Relaxed structures: P63/mmc Dy(0001) on Pnnm RuAs2(001)

6 cells of Dy(0001) on 2 of RuAs2(001), with [1-100] along [010]; the film is strained by +0.0% and −1.2% in the plane and +0.5% along its normal. The learned potential PET-MAD placed the film on the substrate, for up to three pairs of terminations. DFT then relaxed up to 6 Å on each side of the interface, with the rest of the substrate held and the rest of the film rigid, and the same atoms of each slab alone.

The interface (As60Dy30Ru30), relaxed in r2SCAN+rVV10:
120
Lattice="0 6.1928 0 -10.8549 0 0 0 0 48" pbc="T T F"
As -9.965 2.238 6.795
As -4.538 2.238 6.795
As -6.307 3.947 6.8
As -0.879 3.947 6.8
Ru -5.428 6.192 6.912
Ru -0.001 6.192 6.912
As -7.21 0.828 8.213
As -1.783 0.828 8.213
As -9.063 5.37 8.209
As -3.636 5.37 8.209
Ru -8.139 3.097 8.26
Ru -2.711 3.097 8.26
As -9.932 2.262 9.735
As -4.505 2.262 9.735
As -6.345 3.929 9.737
As -0.918 3.929 9.737
Ru -10.853 0 9.755
Ru -5.425 0 9.755
As -7.209 0.828 11.226
As -1.782 0.828 11.226
Ru -8.141 3.097 11.222
Ru -2.713 3.097 11.222
As -9.067 5.369 11.225
As -3.64 5.369 11.225
Ru -5.427 0 12.722
Ru 0 0 12.722
As -9.93 2.269 12.722
As -4.502 2.269 12.722
As -6.353 3.923 12.722
As -0.925 3.923 12.722
As -7.216 0.827 14.218
As -1.789 0.827 14.218
Ru -8.141 3.096 14.218
Ru -2.714 3.096 14.218
As -9.066 5.366 14.218
As -3.639 5.366 14.218
Ru -5.427 0 15.714
Ru 0 0 15.714
As -9.93 2.269 15.714
As -4.502 2.269 15.714
As -6.353 3.923 15.714
As -0.925 3.923 15.714
As -7.216 0.827 17.21
As -1.789 0.827 17.21
Ru -8.141 3.096 17.21
Ru -2.714 3.096 17.21
As -9.066 5.366 17.21
As -3.639 5.366 17.21
Ru -5.427 0 18.706
Ru 0 0 18.706
As -9.93 2.269 18.706
As -4.502 2.269 18.706
As -6.353 3.923 18.706
As -0.925 3.923 18.706
As -7.216 0.827 20.202
As -1.789 0.827 20.202
Ru -8.141 3.096 20.202
Ru -2.714 3.096 20.202
As -9.066 5.366 20.202
As -3.639 5.366 20.202
Ru -5.427 0 21.697
Ru 0 0 21.697
As -9.93 2.269 21.697
As -4.502 2.269 21.697
As -6.353 3.923 21.697
As -0.925 3.923 21.697
As -7.214 0.825 23.181
As -1.785 0.83 23.19
Ru -8.135 3.094 23.194
Ru -2.714 3.098 23.191
As -9.063 5.364 23.19
As -3.635 5.367 23.177
Ru -10.849 0.005 24.649
Ru -5.422 0.002 24.67
As -9.912 2.274 24.694
As -4.496 2.275 24.704
As -6.347 3.921 24.701
As -0.924 3.924 24.686
As -7.139 0.824 26.202
As -1.802 0.79 26.197
Ru -8.104 3.105 26.188
Ru -2.729 3.098 26.177
As -9.036 5.416 26.196
As -3.69 5.378 26.189
Ru -10.85 0.005 27.595
As -9.864 2.204 27.741
As -0.917 3.991 27.672
Ru -5.405 6.19 27.763
As -4.167 2.098 27.9
As -6.646 4.111 27.882
Dy -3.248 4.578 29.034
Dy -7.489 1.612 29.066
Dy -1.288 1.71 29.318
Dy -9.466 4.551 29.302
Dy -4.501 1.37 30.464
Dy -6.227 4.629 30.491
Dy -0.846 5.513 32.248
Dy -9.711 2.426 32.318
Dy -2.447 2.429 32.746
Dy -6.338 2.254 32.805
Dy -4.253 5.348 32.817
Dy -8.158 5.541 32.785
Dy -7.997 1.331 35.427
Dy -4.379 1.331 35.427
Dy -0.761 1.331 35.427
Dy -9.807 4.427 35.427
Dy -6.188 4.427 35.427
Dy -2.57 4.427 35.427
Dy -9.806 2.348 38.302
Dy -6.188 2.348 38.302
Dy -2.57 2.348 38.302
Dy -7.997 5.445 38.302
Dy -4.379 5.445 38.302
Dy -0.76 5.445 38.302
Dy -7.997 1.323 41.059
Dy -4.379 1.323 41.059
Dy -0.761 1.323 41.059
Dy -9.807 4.419 41.059
Dy -6.188 4.419 41.059
Dy -2.57 4.419 41.059

The strained slab of P63/mmc Dy(0001) alone (Dy30), relaxed in r2SCAN+rVV10:
30
Lattice="0 6.1928 0 -10.8549 0 0 0 0 25.6" pbc="T T F"
Dy -0.587 1.39 7.25
Dy -6.015 4.487 7.249
Dy -7.824 1.39 7.252
Dy -4.206 1.39 7.251
Dy -9.633 4.487 7.251
Dy -2.397 4.487 7.252
Dy -9.633 2.425 9.982
Dy -6.015 2.425 9.982
Dy -2.396 2.424 9.982
Dy -7.823 5.521 9.982
Dy -4.205 5.521 9.982
Dy -0.587 5.521 9.982
Dy -7.823 1.407 12.806
Dy -4.205 1.407 12.806
Dy -0.587 1.407 12.806
Dy -9.633 4.503 12.806
Dy -6.014 4.503 12.806
Dy -2.396 4.503 12.806
Dy -9.632 2.424 15.68
Dy -6.014 2.424 15.68
Dy -2.396 2.424 15.68
Dy -7.823 5.521 15.68
Dy -4.205 5.521 15.68
Dy -0.587 5.521 15.68
Dy -7.823 1.399 18.438
Dy -4.205 1.399 18.438
Dy -0.587 1.399 18.438
Dy -9.633 4.495 18.438
Dy -6.014 4.495 18.438
Dy -2.396 4.495 18.438
